Relaxed surfaces of IrCo3Sb6Ge3Se3 (R-3)

Miller indices refer to the conventional cell with roughly a = 12.4 Å, c = 15.1 Å. A slab's termination, or an adsorbate's site, needn't be the most stable one. Unless it was free, the lattice is the bulk crystal's, which may come from another functional.

A (02-21) slab (12 Co, 12 Ge, 4 Ir, 24 Sb and 12 Se atoms), relaxed in RPBE:
64
Lattice="12.6343 0 0 -6.254 10.9778 0 0 0 26.9653" pbc="T T F"
Se 7.292 8.972 8.24
Se 0.843 2.436 8.387
Co 0.95 0.176 8.737
Sb 7.385 0.701 8.924
Sb 3.093 4.411 9.006
Sb 8.382 6.115 8.975
Ge 11.348 0.009 9.224
Ir 9.67 1.675 9.825
Co 6.389 7.478 9.819
Co 2.682 1.994 9.856
Se 4.463 8.786 10.076
Ge -0.825 2.733 10.334
Ge -3.809 10.714 10.392
Sb 5.183 1.878 10.655
Sb -2.134 7.238 10.738
Sb 1.237 9.3 10.677
Sb 8.422 3.806 10.799
Sb 0.933 5.475 10.819
Sb 5.177 5.476 10.81
Ge 7.298 7.937 11.867
Ge 9.516 0.625 11.977
Se 2.093 2.442 12.098
Co 6.277 3.662 12.226
Ir -3.237 9.235 12.173
Co 3.349 9.261 12.209
Co -0.009 3.562 12.316
Sb -0.868 10.437 12.353
Sb 3.034 6.714 12.472
Sb -2.143 4.975 12.576
Se 7.496 1.911 13.422
Ge 2 0.115 13.509
Se 11.392 1.797 13.544
Ge 4.254 3.594 13.457
Se 7.209 5.632 13.494
Se 5.425 9.054 13.471
Sb 2.143 9.711 14.39
Sb -3.034 7.972 14.493
Co 6.263 0.146 14.649
Sb 0.868 4.249 14.613
Co -0.023 0.046 14.74
Co 9.286 5.425 14.756
Ir 3.237 5.451 14.792
Se 4.161 1.266 14.868
Ge 9.372 3.083 14.989
Ge 5.336 6.749 15.098
Sb -0.933 9.211 16.146
Sb 2.134 7.448 16.227
Sb -5.177 9.21 16.156
Sb 4.212 10.88 16.166
Sb 1.071 1.83 16.31
Sb -1.237 5.386 16.289
Ge 7.079 0.976 16.632
Ge 3.809 3.972 16.573
Se 8.172 5.9 16.889
Co 3.572 1.714 17.11
Ir 9.218 2.033 17.14
Co 6.245 7.208 17.147
Ge 7.54 3.699 17.741
Sb -1.131 3.007 18.041
Sb 4.253 8.571 17.99
Sb -3.093 10.275 17.959
Co 5.304 3.533 18.229
Se 5.411 1.272 18.578
Se 5.342 5.714 18.725

A (02-21) slab with H added as an adsorbate (12 Co, 12 Ge, 1 H, 4 Ir, 24 Sb and 12 Se atoms), relaxed in RPBE with the first 51 atoms held:
65
Lattice="12.6343 0 0 -6.254 10.9778 0 0 0 26.9653" pbc="T T F"
Se 7.292 8.972 6.99
Se 0.843 2.436 7.137
Co 0.95 0.176 7.487
Sb 7.385 0.701 7.674
Sb 8.382 6.115 7.725
Sb 3.093 4.411 7.756
Ge 11.348 0.009 7.974
Ir 9.67 1.675 8.575
Co 2.682 1.994 8.606
Co 6.389 7.478 8.569
Se 4.463 8.786 8.826
Ge -0.825 2.733 9.084
Ge -3.809 10.714 9.142
Sb 5.183 1.878 9.405
Sb 1.237 9.3 9.427
Sb 8.422 3.806 9.549
Sb -2.134 7.238 9.488
Sb 0.933 5.475 9.569
Sb 5.177 5.476 9.56
Ge 7.298 7.937 10.617
Ge 9.516 0.625 10.727
Se 2.093 2.442 10.848
Ir -3.237 9.235 10.923
Co 6.277 3.662 10.976
Co 3.349 9.261 10.959
Co -0.009 3.562 11.066
Sb -0.868 10.437 11.103
Sb 3.034 6.714 11.222
Sb -2.143 4.975 11.326
Se 7.496 1.911 12.172
Ge 4.254 3.594 12.207
Se 7.209 5.632 12.244
Se 5.425 9.054 12.221
Ge 2 0.115 12.259
Se 11.392 1.797 12.294
Sb 2.143 9.711 13.14
Sb -3.034 7.972 13.243
Co 6.263 0.146 13.399
Sb 0.868 4.249 13.363
Co -0.023 0.046 13.49
Co 9.286 5.425 13.506
Ir 3.237 5.451 13.542
Se 4.161 1.266 13.618
Ge 9.372 3.083 13.739
Ge 5.336 6.749 13.848
Sb -5.177 9.21 14.906
Sb -0.933 9.211 14.896
Sb 4.212 10.88 14.916
Sb -1.237 5.386 15.039
Sb 2.134 7.448 14.977
Sb 1.071 1.83 15.06
Ge 3.809 3.961 15.318
Ge 7.091 0.984 15.366
Se 8.181 5.906 15.647
Ir 9.224 2.035 15.886
Co 6.245 7.203 15.896
Co 3.493 1.736 15.968
Ge 7.546 3.701 16.483
Sb 4.257 8.566 16.742
Sb -3.071 10.241 16.724
Sb -1.105 2.993 16.784
Co 5.313 3.516 16.964
H 2.793 2.031 17.245
Se 5.437 1.255 17.283
Se 5.328 5.701 17.466

A (02-21) slab with H added as an adsorbate (12 Co, 12 Ge, 1 H, 4 Ir, 24 Sb and 12 Se atoms), relaxed in RPBE with the first 51 atoms held:
65
Lattice="12.6343 0 0 -6.254 10.9778 0 0 0 26.9653" pbc="T T F"
Se 7.292 8.972 6.99
Se 0.843 2.436 7.137
Co 0.95 0.176 7.487
Sb 7.385 0.701 7.674
Sb 8.382 6.115 7.725
Sb 3.093 4.411 7.756
Ge 11.348 0.009 7.974
Ir 9.67 1.675 8.575
Co 2.682 1.994 8.606
Co 6.389 7.478 8.569
Se 4.463 8.786 8.826
Ge -0.825 2.733 9.084
Ge -3.809 10.714 9.142
Sb 5.183 1.878 9.405
Sb 1.237 9.3 9.427
Sb 8.422 3.806 9.549
Sb -2.134 7.238 9.488
Sb 0.933 5.475 9.569
Sb 5.177 5.476 9.56
Ge 7.298 7.937 10.617
Ge 9.516 0.625 10.727
Se 2.093 2.442 10.848
Ir -3.237 9.235 10.923
Co 6.277 3.662 10.976
Co 3.349 9.261 10.959
Co -0.009 3.562 11.066
Sb -0.868 10.437 11.103
Sb 3.034 6.714 11.222
Sb -2.143 4.975 11.326
Se 7.496 1.911 12.172
Ge 4.254 3.594 12.207
Se 7.209 5.632 12.244
Se 5.425 9.054 12.221
Ge 2 0.115 12.259
Se 11.392 1.797 12.294
Sb 2.143 9.711 13.14
Sb -3.034 7.972 13.243
Co 6.263 0.146 13.399
Sb 0.868 4.249 13.363
Co -0.023 0.046 13.49
Co 9.286 5.425 13.506
Ir 3.237 5.451 13.542
Se 4.161 1.266 13.618
Ge 9.372 3.083 13.739
Ge 5.336 6.749 13.848
Sb -5.177 9.21 14.906
Sb -0.933 9.211 14.896
Sb 4.212 10.88 14.916
Sb -1.237 5.386 15.039
Sb 2.134 7.448 14.977
Sb 1.071 1.83 15.06
Ge 3.799 3.965 15.32
Ge 7.07 0.905 15.424
Se 8.19 5.852 15.631
Co 3.55 1.712 15.855
Co 6.273 7.18 15.894
Ir 9.168 1.946 15.992
Ge 7.527 3.649 16.492
Sb 4.278 8.557 16.713
Sb -3.093 10.268 16.722
Sb -1.158 3.024 16.775
Co 5.281 3.537 16.991
Se 5.356 1.273 17.334
H 9.173 1.354 17.512
Se 5.384 5.707 17.497
